Relaxed structures: Fm-3m Al(100) on I-43d Bi4Ge3O12(100)

13 cells of Al(100) on 1 of Bi4Ge3O12(100), with [05-1] along [001]; the film is strained by +3.2% and +3.2% in the plane and −3.1% along its normal. The learned potential PET-MAD placed the film on the substrate, for up to three pairs of terminations. DFT then relaxed up to 6 Å on each side of the interface, with the rest of the substrate held and the rest of the film rigid, and the same atoms of each slab alone.

The interface (Al78Bi28Ge21O84), relaxed in r2SCAN+rVV10:
211
Lattice="10.468 0 0 0 10.468 0 0 0 44.8" pbc="T T F"
O 9.669 2.538 6.803
Ge 9.348 2.388 8.393
O 3.256 8.94 8.95
O 8.295 1.269 9.189
Bi 6.042 0.765 9.444
O 1.528 1.192 9.389
Bi 9.123 9.409 9.429
O 10.043 3.359 9.695
O 5.936 2.961 9.771
Ge 2.521 10.261 9.824
O 7.115 9.294 9.863
O 9.264 7.376 10.08
O 4.109 5.184 10.159
Bi 1.587 3.169 10.366
O 1.283 5.752 10.422
Bi 3.125 7.117 10.435
O 3.936 0.549 10.642
O 1.407 9.272 10.788
Ge 5.176 4.006 10.905
Ge 10.341 6.527 11.126
O 9.271 10.016 11.471
O 6.51 0.928 11.56
O 6.502 4.785 11.826
Bi 8.541 3.481 11.926
Bi 7.015 6.954 11.937
O 9.123 5.561 11.966
O 4.261 3.139 12.186
Ge 7.817 0.037 12.338
O 0.398 3.256 12.278
O 4.772 7.237 12.279
O 0.577 7.413 12.495
Bi 4.319 0.967 12.73
O 2.165 1.359 12.805
Bi 0.817 9.573 12.817
O 2.978 9.214 13.06
O 7.204 9.113 13.217
O 8.497 1.341 13.307
Ge 1.306 2.617 13.666
Ge 3.906 7.881 13.678
O 8.594 3.926 14.065
O 7.108 6.542 14.065
O 2.214 3.925 14.405
O 3.02 6.543 14.405
Bi 4.357 4.357 14.54
Bi 0.877 6.111 14.54
O 0.403 1.874 14.97
O 4.491 2.214 14.971
Ge 7.851 5.234 14.971
O 0.743 8.254 14.971
O 4.831 8.594 14.97
Bi 8.728 1.74 15.402
Bi 6.974 8.728 15.402
O 6.542 0.403 15.537
O 9.16 10.065 15.537
O 6.543 4.491 15.877
O 9.159 5.976 15.877
Ge 5.234 1.308 16.279
Ge 0 9.159 16.279
O 3.925 4.491 16.682
O 1.309 5.976 16.682
O 3.926 0.403 17.022
O 1.308 10.065 17.022
Bi 1.74 1.74 17.157
Bi 3.494 8.728 17.157
O 10.065 1.874 17.588
O 5.976 2.214 17.587
Ge 2.617 5.234 17.588
O 9.725 8.254 17.587
O 5.637 8.594 17.588
Bi 6.111 4.357 18.019
Bi 9.591 6.111 18.019
O 8.254 3.925 18.154
O 7.448 6.543 18.154
O 1.874 3.926 18.494
O 3.36 6.542 18.494
Ge 9.159 2.617 18.896
Ge 6.543 7.851 18.896
O 1.874 1.308 19.299
O 3.36 9.16 19.299
O 8.254 1.309 19.639
O 7.448 9.159 19.639
Bi 6.111 0.877 19.773
Bi 9.591 9.591 19.773
Ge 2.617 0 20.205
O 5.976 3.02 20.205
O 10.065 3.36 20.204
O 5.637 7.108 20.204
O 9.725 7.448 20.205
Bi 1.74 3.494 20.636
Bi 3.494 6.974 20.636
O 3.926 4.831 20.771
O 1.308 5.637 20.771
O 1.316 9.736 21.105
O 3.886 0.744 21.165
Ge 5.229 3.929 21.525
Ge 0.028 6.582 21.508
O 6.486 0.681 21.875
O 9.08 9.519 21.914
O 6.554 4.888 22.166
Bi 8.749 3.544 22.334
O 9.214 5.712 22.314
Bi 6.937 6.956 22.414
Ge 7.862 -0.001 22.724
O 0.387 3.335 22.748
O 4.563 3.019 22.839
O 0.874 7.494 22.758
O 4.838 7.188 22.895
Bi 4.359 0.946 23.24
Bi 0.92 9.636 23.291
O 8.724 1.372 23.38
O 2.23 1.401 23.573
O 3.093 9.25 23.551
O 6.943 9.387 23.797
Ge 1.216 2.711 24.152
Ge 3.925 7.855 24.227
O 8.705 3.949 24.58
O 7.226 6.461 24.592
O 1.943 4.093 24.908
Bi 0.895 6.22 24.853
O 2.927 6.612 24.917
O 0.771 8.432 25.346
O 0.221 1.953 25.412
Ge 7.772 5.089 25.502
O 9.12 10.057 25.475
Bi 8.274 1.681 25.627
O 4.894 8.313 25.675
Bi 7.332 8.714 25.793
Bi 3.925 3.655 26.121
O 6.619 4.138 26.43
Ge 0.085 9.542 26.592
O 6.714 0.087 26.744
O 8.747 5.763 26.899
Al 0.707 1.558 27.094
O 0.919 6.059 27.093
Al 4.22 8 27.311
Al 10.202 5.022 27.971
Al 6.338 3.962 28.19
Al 1.559 7.277 28.239
Al 4.583 1.718 28.337
Al 3.901 5.55 28.308
Al 2.744 9.906 28.276
Al 8.898 2.451 28.43
Al 2.219 3.237 28.436
Al 7.947 6.52 28.408
Al 7.03 0.142 28.462
Al 9.44 8.78 28.666
Al 5.895 6.037 30.086
Al 4.963 10.038 30.095
Al 6.666 2.105 30.235
Al 8.315 4.446 30.179
Al 1.856 5.248 30.232
Al 9.995 6.728 30.233
Al 3.478 7.686 30.204
Al 7.26 8.497 30.17
Al 9.141 0.455 30.252
Al 2.631 1.268 30.28
Al 0.263 2.851 30.28
Al 4.284 3.64 30.319
Al 1.038 9.297 30.288
Al 7.063 0.027 32.13
Al 6.283 4.097 32.148
Al 7.88 6.474 32.107
Al 5.422 8.081 32.149
Al 9.434 8.842 32.131
Al 0.615 0.839 32.173
Al 4.653 1.61 32.162
Al 8.675 2.465 32.175
Al 2.277 3.252 32.199
Al 10.298 4.829 32.178
Al 3.844 5.684 32.156
Al 1.443 7.305 32.177
Al 3.062 9.684 32.179
Al 9.084 0.426 34.066
Al 2.643 1.232 34.066
Al 6.669 2.037 34.066
Al 0.227 2.842 34.066
Al 4.253 3.647 34.066
Al 8.279 4.452 34.066
Al 1.837 5.258 34.066
Al 5.863 6.063 34.066
Al 9.889 6.868 34.066
Al 3.448 7.673 34.066
Al 7.474 8.479 34.066
Al 1.032 9.284 34.066
Al 5.058 10.089 34.066
Al 7.073 0.024 36.023
Al 0.631 0.829 36.023
Al 4.658 1.635 36.023
Al 8.684 2.44 36.023
Al 2.242 3.245 36.023
Al 6.268 4.05 36.023
Al 10.294 4.855 36.023
Al 3.853 5.661 36.023
Al 7.879 6.466 36.023
Al 1.437 7.271 36.023
Al 5.463 8.076 36.023
Al 9.489 8.882 36.023
Al 3.047 9.687 36.023
Al 9.086 0.425 38.002
Al 2.644 1.231 38.002
Al 6.67 2.036 38.002
Al 0.229 2.841 38.002
Al 4.255 3.646 38.002
Al 8.281 4.452 38.002
Al 1.839 5.257 38.002
Al 5.865 6.062 38.002
Al 9.891 6.867 38.002
Al 3.449 7.672 38.002
Al 7.476 8.478 38.002
Al 1.034 9.283 38.002
Al 5.06 10.088 38.002

The strained slab of Fm-3m Al(100) alone (Al78), relaxed in r2SCAN+rVV10:
78
Lattice="10.468 0 0 0 10.468 0 0 0 23.04" pbc="T T F"
Al 7.073 0.03 6.74
Al 0.631 0.835 6.74
Al 4.657 1.64 6.74
Al 8.684 2.445 6.74
Al 2.242 3.251 6.74
Al 6.268 4.056 6.74
Al 10.294 4.861 6.74
Al 3.852 5.666 6.74
Al 7.878 6.472 6.74
Al 1.437 7.277 6.74
Al 5.463 8.082 6.74
Al 9.489 8.887 6.74
Al 3.047 9.693 6.74
Al 9.086 0.433 8.678
Al 2.644 1.238 8.678
Al 6.671 2.043 8.678
Al 0.229 2.848 8.678
Al 4.255 3.653 8.678
Al 8.281 4.459 8.678
Al 1.839 5.264 8.678
Al 5.865 6.069 8.678
Al 9.892 6.874 8.678
Al 3.45 7.68 8.678
Al 7.476 8.485 8.678
Al 1.034 9.29 8.678
Al 5.06 10.095 8.678
Al 7.073 0.03 10.587
Al 0.631 0.835 10.587
Al 4.657 1.641 10.587
Al 8.683 2.446 10.587
Al 2.242 3.251 10.587
Al 6.268 4.056 10.587
Al 10.294 4.862 10.587
Al 3.852 5.667 10.587
Al 7.878 6.472 10.587
Al 1.436 7.277 10.587
Al 5.463 8.082 10.587
Al 9.489 8.888 10.587
Al 3.047 9.693 10.587
Al 9.086 0.433 12.503
Al 2.644 1.238 12.503
Al 6.67 2.043 12.503
Al 0.228 2.849 12.503
Al 4.254 3.654 12.503
Al 8.281 4.459 12.503
Al 1.839 5.264 12.503
Al 5.865 6.069 12.503
Al 9.891 6.875 12.503
Al 3.449 7.68 12.503
Al 7.475 8.485 12.503
Al 1.034 9.29 12.503
Al 5.06 10.096 12.503
Al 7.075 0.03 14.461
Al 0.633 0.836 14.461
Al 4.659 1.641 14.461
Al 8.685 2.446 14.461
Al 2.244 3.251 14.461
Al 6.27 4.057 14.461
Al 10.296 4.862 14.461
Al 3.854 5.667 14.461
Al 7.88 6.472 14.461
Al 1.438 7.278 14.461
Al 5.464 8.083 14.461
Al 9.491 8.888 14.461
Al 3.049 9.693 14.461
Al 9.088 0.432 16.439
Al 2.646 1.237 16.439
Al 6.672 2.042 16.439
Al 0.23 2.848 16.439
Al 4.256 3.653 16.439
Al 8.282 4.458 16.439
Al 1.84 5.263 16.439
Al 5.867 6.068 16.439
Al 9.893 6.874 16.439
Al 3.451 7.679 16.439
Al 7.477 8.484 16.439
Al 1.035 9.289 16.439
Al 5.061 10.095 16.439
